Relaxed structures from a DFT study of an ordered monolayer of the alkyne C10H18 (R-C≡CH → RCC* + ½ H2, R = octyl) on bare Au(111)

They can include metastable forms, forms that only their symmetry keeps from distorting, and reference structures, such as a clean host or a free molecule. Many lattices were held, and may come from another functional. Learned potentials proposed many of the starting structures, and made any amorphous part.

A free molecule (10 C and 18 H atoms), relaxed in rev-vdW-DF2:
28
pbc="F F F"
C 0.805 -0.007 -6.183
C 0.137 -0.005 -5.175
C -0.627 -0.001 -3.936
C 0.261 -0.003 -2.678
C -0.554 0.002 -1.387
C 0.314 0.001 -0.129
C -0.494 0.003 1.168
C 0.374 0.004 2.426
C -0.433 0.001 3.724
C 0.447 -0.001 4.974
H 1.385 -0.009 -7.082
H -1.289 0.884 -3.916
H -1.295 -0.882 -3.915
H 0.918 -0.889 -2.706
H 0.926 0.877 -2.708
H -1.222 -0.881 -1.37
H -1.216 0.889 -1.374
H 0.978 -0.883 -0.145
H 0.981 0.884 -0.146
H -1.161 0.887 1.183
H -1.159 -0.881 1.185
H 1.038 0.89 2.411
H 1.042 -0.878 2.41
H -1.097 -0.882 3.736
H -1.099 0.883 3.74
H 1.097 0.889 5.001
H 1.1 -0.889 4.996
H -0.155 -0.004 5.896

A slab (20 Au, 20 C and 34 H atoms), relaxed in rev-vdW-DF2 with the first 10 atoms held:
74
Lattice="-1.4497 7.5328 0 -4.3491 -2.5109 0 0 0 36" pbc="T T F"
Au -4.349 -0.837 1
Au -1.45 -0.837 1
Au -2.899 1.674 1
Au -4.349 4.185 1
Au -1.45 4.185 1
Au -2.899 -1.674 3.367
Au -4.349 0.837 3.367
Au -1.45 0.837 3.367
Au -2.899 3.348 3.367
Au -1.45 5.859 3.367
Au -4.348 -2.501 5.734
Au -2.882 0.004 5.718
Au -4.315 2.518 5.749
Au -1.414 2.519 5.804
Au -2.824 5.013 5.779
Au -4.339 4.19 8.044
Au -2.829 1.747 8.132
Au -4.366 -0.752 8.178
Au -1.387 -0.718 8.154
Au -1.512 4.279 8.301
C -2.838 -1.546 9.528
C -4.587 1.77 9.9
C -3.59 1.764 10.642
C -4.327 5.598 10.712
H -1.791 0.951 11.342
H -1.939 2.699 11.54
C -2.509 1.751 11.62
H -4.591 4.056 12.095
C -4.397 5.148 12.084
H -3.827 -1.912 12.567
H -2.292 4.87 12.559
H -2.87 6.529 12.764
C -3.145 5.472 12.925
C -2.995 1.542 13.068
H -3.408 0.521 13.171
H -3.832 2.234 13.276
H -1.025 1.104 13.854
H -1.493 2.803 13.969
C -1.879 1.771 14.086
C -3.405 5.224 14.409
H -3.702 4.169 14.564
H -4.282 5.829 14.718
H -1.359 4.929 15.067
H -1.917 6.606 15.159
C -2.233 5.558 15.328
C -2.3 1.548 15.539
H -2.643 0.503 15.671
H -3.176 2.186 15.772
H -0.304 1.206 16.302
H -0.833 2.889 16.388
C -1.178 1.848 16.534
C -2.587 5.362 16.803
H -2.916 4.318 16.962
H -3.466 5.992 17.046
H -4.929 2.535 17.552
H -5.466 4.218 17.619
C -1.455 5.687 17.777
C -1.574 1.649 17.997
H -1.917 0.607 18.15
H -2.446 2.291 18.23
H -3.929 -1.209 18.753
H -4.434 0.481 18.799
C -0.441 1.961 18.976
C -1.862 5.495 19.239
H -2.226 4.46 19.377
H -2.727 6.149 19.46
H -4.228 2.596 20.058
H -4.719 4.304 20.13
C -5.084 3.269 20.229
C -0.846 1.8 20.441
H -1.193 0.774 20.648
H -1.668 2.487 20.703
H -4.355 -0.499 21.121
H -5.414 3.128 21.27

A slab (20 Au, 20 C and 34 H atoms), relaxed in rev-vdW-DF2 with the first 10 atoms held:
74
Lattice="-1.4497 7.5328 0 -4.3491 -2.5109 0 0 0 36" pbc="T T F"
Au -4.349 -0.837 1
Au -1.45 -0.837 1
Au -2.899 1.674 1
Au -4.349 4.185 1
Au -1.45 4.185 1
Au -2.899 -1.674 3.367
Au -4.349 0.837 3.367
Au -1.45 0.837 3.367
Au -2.899 3.348 3.367
Au -1.45 5.859 3.367
Au -5.777 5.011 5.707
Au -2.867 -0.011 5.751
Au -4.297 2.453 5.779
Au -1.443 2.511 5.805
Au -2.834 5.015 5.771
Au -4.214 -0.825 8.046
Au -4.338 4.166 8.058
Au -1.464 4.187 8.219
Au -2.874 6.622 8.168
Au -2.989 1.739 8.381
C -1.504 0.833 9.544
C -1.172 4.312 10.203
C -0.594 0.903 10.407
H -4.5 5.36 11.064
C -0.965 4.308 11.412
C -3.96 -1.685 11.473
H -3.652 -0.659 11.757
H -1.988 6.609 12.297
C -0.127 0.023 12.682
H -1.995 1.096 12.906
C -0.822 4.259 12.86
H -4.482 0.93 13.147
H -4.695 2.674 13.226
H -2.617 3.122 13.256
H -5.058 4.785 13.314
H -2.853 4.867 13.258
C -1.161 0.742 13.542
C -2.165 4.07 13.588
H -0.698 1.644 13.983
H -2.298 -0.961 14.235
C -1.693 -0.144 14.67
C -2.017 4.097 15.107
H -3.356 1.119 15.221
H -2.287 6.902 15.175
H -1.342 3.28 15.421
H -1.513 5.032 15.408
H -3.842 3.042 15.577
H -4.015 4.794 15.558
C -2.52 0.596 15.718
C -3.337 3.978 15.866
H -1.896 1.384 16.18
H -3.754 -1.057 16.378
C -3.073 -0.304 16.823
H -2.243 -0.871 17.281
H -4.617 1.059 17.421
C -3.162 4.003 17.384
H -2.479 3.186 17.682
H -2.653 4.938 17.681
H -4.976 2.942 17.849
C -3.818 0.475 17.904
H -5.152 4.691 17.894
C -4.467 3.867 18.163
H -3.13 1.213 18.354
H -0.774 1.378 18.604
C -4.42 -0.385 19.012
H -3.64 -0.93 19.566
H -0.626 2.742 19.738
C -4.269 3.838 19.679
H -3.508 3.074 19.932
H -3.848 4.802 20.012
H -1.585 5.048 20.197
H -2 6.777 20.185
C -1.208 6.053 20.443
H -5.405 3.586 21.533

A slab (20 Au, 20 C and 34 H atoms), relaxed in rev-vdW-DF2 with the first 10 atoms held:
74
Lattice="-1.4497 7.5328 0 -4.3491 -2.5109 0 0 0 36" pbc="T T F"
Au -4.349 -0.837 1
Au -1.45 -0.837 1
Au -2.899 1.674 1
Au -4.349 4.185 1
Au -1.45 4.185 1
Au -2.899 -1.674 3.367
Au -4.349 0.837 3.367
Au -1.45 0.837 3.367
Au -2.899 3.348 3.367
Au -1.45 5.859 3.367
Au -4.326 2.521 5.717
Au -1.386 2.506 5.731
Au -2.893 5.041 5.729
Au -2.854 0.023 5.769
Au -5.786 4.993 5.848
Au -4.324 -0.726 8.139
Au -2.841 1.705 8.113
Au -1.348 4.302 8.072
Au -4.333 4.254 8.178
Au -1.325 -0.725 8.333
C -2.82 3.333 9.529
C -2.716 -0.852 9.851
C -2.559 3.592 10.719
C -3.501 -1.127 10.773
H -1.073 1.218 11.619
H -1.544 7.291 11.676
C -4.389 -1.651 11.803
C -2.27 3.935 12.094
H -2.413 5.028 12.227
H -1.199 3.739 12.305
H -3.047 2.084 12.907
H -4.207 3.419 12.92
C -3.146 3.168 13.103
C -3.963 -1.321 13.245
H -2.9 -1.592 13.385
H -4.023 -0.228 13.408
H -1.537 0.713 14.123
H -1.848 6.897 14.092
C -0.472 0.455 14.276
C -2.772 3.475 14.551
H -1.701 3.242 14.71
H -2.876 4.562 14.739
H -3.511 1.615 15.371
H -4.684 2.937 15.415
C -3.613 2.702 15.566
C -4.427 -1.765 15.724
H -4.528 -0.68 15.924
H -4.804 5.534 15.868
H -2.252 6.411 16.543
H -1.981 0.193 16.597
C -0.908 -0.036 16.743
C -3.223 2.995 17.014
H -2.147 2.777 17.153
H -3.339 4.08 17.21
H -3.916 1.122 17.845
H -5.112 2.421 17.908
C -4.034 2.206 18.041
C -0.522 0.248 18.195
H -5.245 5.054 18.34
H -0.643 1.33 18.401
H -2.415 -0.352 19.048
H -2.652 5.9 19.013
C -1.34 -0.552 19.21
C -3.627 2.506 19.484
H -2.544 2.317 19.599
H -3.766 3.586 19.682
H -4.247 0.607 20.361
H -1.139 4.391 20.439
C -4.405 1.688 20.514
C -0.971 -0.243 20.66
H -1.151 0.819 20.898
H -5.704 4.573 20.852
H -1.561 -0.846 21.368
H -4.093 1.928 21.543

A slab (12 Au, 10 C and 17 H atoms), relaxed in rev-vdW-DF2 with the first 6 atoms held:
39
Lattice="0 5.0219 0 -4.3491 -2.5109 0 0 0 36" pbc="T T F"
Au -1.45 -0.837 1
Au -2.899 1.674 1
Au 0 1.674 1
Au -2.899 -1.674 3.367
Au -1.45 0.837 3.367
Au 0 3.348 3.367
Au -2.9 -0.005 5.733
Au -4.334 2.495 5.747
Au -1.452 2.541 5.791
Au -4.281 -0.85 8.095
Au -2.957 1.655 8.158
Au -1.447 4.056 8.251
C -1.489 0.615 9.624
C -1.272 1.243 10.679
H -0.953 3.113 11.549
H -3.14 -0.619 11.703
C -0.947 2.043 11.845
C -3.926 -0.828 12.451
H -3.897 -1.917 12.644
H -1.736 1.929 12.614
H -3.677 1.023 13.545
H -1.499 -0.244 13.709
C -3.658 -0.067 13.747
C -2.334 -0.44 14.409
H -0.135 2.259 14.461
H -2.318 3.49 14.597
H -2.109 1.391 15.542
H -4.28 -2.369 15.731
C -2.091 0.298 15.725
C -0.779 -0.078 16.409
H -2.933 0.098 16.414
H -0.754 3.849 16.573
H -0.584 1.73 17.576
C -0.564 0.637 17.743
H -2.738 2.975 17.786
H -1.416 0.419 18.413
C -3.607 2.757 18.43
H -3.587 1.677 18.654
H -3.467 -1.724 19.379

A slab (12 Au, 10 C and 17 H atoms), relaxed in rev-vdW-DF2 with the first 6 atoms held:
39
Lattice="0 5.0219 0 -4.3491 -2.5109 0 0 0 36" pbc="T T F"
Au -1.45 -0.837 1
Au -2.899 1.674 1
Au 0 1.674 1
Au -2.899 -1.674 3.367
Au -1.45 0.837 3.367
Au 0 3.348 3.367
Au -4.317 -2.489 5.745
Au -2.9 0.01 5.733
Au -1.469 2.478 5.808
Au -1.353 4.211 8.044
Au -4.25 -0.892 8.153
Au -2.725 1.742 8.318
C -3.46 0.64 9.873
C -3.912 -0.278 10.587
H -3.757 2.818 11.373
H -1.027 1.008 11.484
C -4.298 -1.261 11.592
H -0.69 3.612 12.844
C -3.991 -0.786 13.025
H -2.964 -0.382 13.053
H -1.638 2.32 13.596
C -0.624 2.766 13.556
H -3.998 -1.666 13.693
H -1.417 0.065 14.913
H -3.591 1.268 14.874
C -0.227 3.275 14.943
H -0.069 2.409 15.615
C -1.236 4.225 15.584
H -2.213 3.711 15.679
H -4.166 -2.289 16.865
H -1.964 1.533 16.926
C -0.798 -0.286 16.957
C -1.802 0.67 17.599
H -0.629 3.876 17.633
H -2.782 0.164 17.681
H -0.392 1.685 18.922
C -1.364 1.165 18.976
H -2.096 1.866 19.409
H -1.247 0.324 19.68

A slab (12 Au, 10 C and 17 H atoms), relaxed in rev-vdW-DF2 with the first 6 atoms held:
39
Lattice="0 5.0219 0 -4.3491 -2.5109 0 0 0 36" pbc="T T F"
Au -1.45 -0.837 1
Au -2.899 1.674 1
Au 0 1.674 1
Au -2.899 -1.674 3.367
Au -1.45 0.837 3.367
Au 0 3.348 3.367
Au -2.905 -0.013 5.724
Au -0.037 -0.005 5.768
Au -1.419 2.503 5.785
Au -2.923 1.606 8.042
Au -1.415 -0.788 8.226
Au -0.087 1.723 8.261
C -2.965 -1.501 9.641
C -2.826 2.749 10.615
H -1.888 1.043 11.364
C -2.63 1.798 11.696
H -3.578 1.237 11.84
H -3.395 -0.807 12.913
H -1.226 2.951 12.873
C -2.187 2.427 13.027
C -3.208 -1.632 13.626
H -4.178 -2.155 13.747
H -1.987 1.608 13.742
H -1.787 -0.552 14.849
H -3.957 0.733 14.934
C -2.758 -1.07 14.975
C -3.76 -0.115 15.619
H -0.383 1.878 15.741
H -2.559 3.113 15.67
H -2.336 0.949 16.859
C -3.304 0.422 16.976
H -0.162 4.726 16.951
C -4.316 1.362 17.628
H -3.104 -0.427 17.658
H -0.933 3.345 17.732
H -2.913 2.432 18.915
C -3.864 1.878 18.993
H -0.261 0.044 19.439
H -3.704 1.045 19.697

A slab (28 Au, 20 C and 34 H atoms), relaxed in rev-vdW-DF2 with the first 14 atoms held:
82
Lattice="-2.8994 10.0437 0 -4.3491 -2.5109 0 0 0 36" pbc="T T F"
Au -4.349 -0.837 1
Au -1.45 -0.837 1
Au -2.899 1.674 1
Au -4.349 4.185 1
Au -1.45 4.185 1
Au -5.799 6.696 1
Au -2.899 6.696 1
Au -2.899 -1.674 3.367
Au -4.349 0.837 3.367
Au -1.45 0.837 3.367
Au -5.799 3.348 3.367
Au -2.899 3.348 3.367
Au -4.349 5.859 3.367
Au -2.899 8.37 3.367
Au -2.911 0.009 5.727
Au -4.346 2.534 5.748
Au -4.358 7.526 5.733
Au -1.458 2.522 5.751
Au -5.821 5.047 5.774
Au -2.866 5.035 5.809
Au -7.21 7.534 5.807
Au -4.385 -0.906 8.144
Au -1.485 -0.817 8.118
Au -2.886 1.7 8.108
Au -4.405 4.149 8.106
Au -1.561 4.246 8.236
Au -2.896 6.806 8.166
Au -5.892 6.802 8.457
C -4.401 5.922 9.639
C -4.633 0.987 9.684
C -3.973 0.394 10.559
C -3.955 5.457 10.709
H -2.255 -0.706 10.992
H -4.184 -2.264 11.221
C -3.18 -0.369 11.508
H -4.521 2.956 11.546
H -2.423 4.351 11.581
C -3.406 4.781 11.866
C -3.93 -1.594 12.064
H -2.852 0.282 12.341
C -4.323 3.653 12.379
H -0.539 1.251 12.506
H -5.069 7.344 12.641
H -5.297 4.084 12.673
H -3.207 5.508 12.679
H -2.635 8.288 12.959
C -6.006 7.705 13.109
H -2.721 2.486 13.235
H -4.829 1.082 13.268
C -3.698 2.903 13.553
C -6.753 6.53 13.739
H -5.702 8.41 13.908
C -4.58 1.778 14.092
H -3.384 9.392 14.119
H -5.546 2.196 14.431
H -3.467 3.613 14.372
H -4.994 5.533 14.514
H -2.586 6.453 14.801
H -2.947 0.615 14.907
C -5.977 5.882 14.885
H -0.632 1.648 14.952
C -3.929 1.006 15.239
H -5.749 6.653 15.646
C -2.358 7.232 15.555
C -4.778 -0.146 15.771
H -3.341 7.578 15.929
H -3.705 1.705 16.068
H -1.417 2.748 16.088
H -4.931 3.768 16.327
H -3.139 -1.265 16.623
H -2.52 4.652 16.629
H -0.854 -0.25 16.678
C -5.915 4.1 16.705
C -4.126 -0.883 16.941
C -2.285 5.437 17.367
C -0.629 0.479 17.475
H -5.701 4.88 17.459
H -3.924 -0.162 17.754
H -3.239 5.756 17.818
H -1.592 0.847 17.864
H -1.674 4.979 18.16
H -0.121 -0.059 18.29

A slab (28 Au, 20 C and 34 H atoms), relaxed in rev-vdW-DF2 with the first 14 atoms held:
82
Lattice="-7.2484 2.5109 0 -5.7987 -5.0219 0 0 0 36" pbc="T T F"
Au -8.698 -3.348 1
Au -5.799 -3.348 1
Au -10.148 -0.837 1
Au -7.248 -0.837 1
Au -4.349 -0.837 1
Au -1.45 -0.837 1
Au -5.799 1.674 1
Au -7.248 -4.185 3.367
Au -11.598 -1.674 3.367
Au -8.698 -1.674 3.367
Au -5.799 -1.674 3.367
Au -2.899 -1.674 3.367
Au -7.248 0.837 3.367
Au -4.349 0.837 3.367
Au -8.732 -0.022 5.749
Au -5.773 -0.03 5.738
Au -2.901 -0.029 5.741
Au -7.245 -2.586 5.763
Au -10.134 -2.524 5.773
Au -4.356 -2.536 5.76
Au -7.236 2.479 5.757
Au -7.282 -0.894 8.104
Au -1.413 -0.896 8.14
Au -5.826 1.479 8.117
Au -8.687 -3.342 8.232
Au -5.855 -3.288 8.227
Au -4.36 -0.9 8.217
Au -10.067 -0.849 8.255
C -11.634 -1.669 9.505
C -2.884 0.023 9.641
C -11.646 -2.456 10.484
C -2.732 -0.155 10.865
H -5.839 -0.246 11.072
H -7.44 0.459 11.325
C -6.416 0.417 11.741
C -5.792 1.827 11.73
H -10.525 -3.275 12.034
H -9.778 -0.12 12.067
H -4.15 -1.967 12.277
C -2.583 -0.469 12.272
H -12.083 -2.582 12.511
C -3.107 -1.875 12.632
H -1.516 -0.385 12.564
H -6.429 -2.251 12.8
H -3.116 0.285 12.886
H -8.04 -1.55 12.991
C -6.427 -0.108 13.176
C -7.006 -1.508 13.385
H -5.393 -0.09 13.574
H -6.993 0.604 13.811
H -10.252 -1.788 13.982
H -4.621 -3.604 14.136
C -3.034 -2.146 14.135
C -10.831 -1.009 14.513
H -9.234 0.454 14.479
H -6.973 -4.034 14.691
H -3.598 -1.362 14.676
H -8.591 -3.338 14.847
C -6.995 -1.873 14.873
C -7.552 -3.252 15.221
H -5.957 -1.799 15.252
H -7.566 -1.105 15.431
H -5.003 1.552 15.766
H -6.62 2.245 15.896
C -10.825 -1.32 16.01
C -11.394 -2.708 16.312
H -9.792 -1.247 16.402
H -4.161 -3.062 16.552
H -1.712 -0.69 16.609
C -7.529 -3.533 16.725
H -3.335 0.012 16.769
H -6.49 -3.441 17.093
C -2.287 0.115 17.095
H -8.102 -2.745 17.248
H -5.603 -0.215 17.539
H -7.234 0.476 17.683
C -11.429 -3.068 17.797
C -6.199 0.558 18.054
H -10.408 -2.999 18.213
H -2.256 -0.058 18.182
H -12.031 -2.316 18.34
H -6.207 0.313 19.127

A slab (28 Au, 20 C and 34 H atoms), relaxed in rev-vdW-DF2 with the first 14 atoms held:
82
Lattice="-7.2484 2.5109 0 -5.7987 -5.0219 0 0 0 36" pbc="T T F"
Au -8.698 -3.348 1
Au -5.799 -3.348 1
Au -10.148 -0.837 1
Au -7.248 -0.837 1
Au -4.349 -0.837 1
Au -1.45 -0.837 1
Au -5.799 1.674 1
Au -7.248 -4.185 3.367
Au -11.598 -1.674 3.367
Au -8.698 -1.674 3.367
Au -5.799 -1.674 3.367
Au -2.899 -1.674 3.367
Au -7.248 0.837 3.367
Au -4.349 0.837 3.367
Au -10.135 -2.537 5.733
Au -4.374 -2.536 5.727
Au -5.817 -0.028 5.727
Au -2.907 -0.033 5.732
Au -7.277 -2.541 5.804
Au -8.667 -0.023 5.816
Au -0.029 -0.004 5.759
Au -10.219 -0.901 8.134
Au -4.443 -0.91 8.059
Au -5.884 1.642 8.129
Au -5.81 -3.454 8.187
Au -8.838 -3.353 8.2
Au -1.492 -0.911 8.228
Au -7.364 -0.814 8.32
C -2.986 0.074 9.607
C -6.596 -1.987 9.818
C -3.218 -0.423 10.725
C -6.41 -2.736 10.79
H -7.33 2.023 11.16
H -10.144 -0.625 11.252
H -11.725 -2.075 11.703
H -8.762 0.308 11.818
C -6.384 -3.561 11.986
C -12.769 -2.326 11.959
C -3.413 -1.147 11.962
C -9.816 0.074 12.045
H -4.487 -1.394 12.065
H -7.429 -3.852 12.208
H -6.056 -2.939 12.843
H -3.165 -0.496 12.824
H -6.5 -0.002 12.767
H -9.38 -2.575 12.888
H -5.14 0.996 13.289
C -7.045 2.023 13.33
H -8.028 -1.563 13.399
C -9.937 -0.555 13.43
C -6.198 0.764 13.509
C -9.083 -1.804 13.626
H -10.996 -0.795 13.639
H -0.852 -0.729 13.557
H -12.544 -2.265 14.106
H -9.65 0.197 14.192
H -5.748 -1.829 14.514
H -2.822 0.628 14.586
C -6.328 0.213 14.932
C -9.194 -2.36 15.047
H -4.417 -0.804 15.047
H -7.279 -3.373 15.099
H -7.391 -0.016 15.135
C -5.485 -1.025 15.228
C -8.341 -3.6 15.306
H -10.253 -2.593 15.265
H -6.059 1.01 15.652
H -8.911 -1.568 15.768
H -5.082 -3.603 16.222
H -2.115 -1.173 16.24
C -5.663 -1.546 16.655
C -2.68 0.876 16.728
H -6.734 -1.752 16.83
H -0.774 -0.184 16.848
C -4.84 -2.802 16.94
H -3.761 -2.6 16.853
H -3.745 0.668 16.932
C -1.85 -0.386 16.965
H -5.392 -0.751 17.373
H -8.182 -3.364 17.451
H -5.028 -3.192 17.953
H -2.006 -0.795 17.976
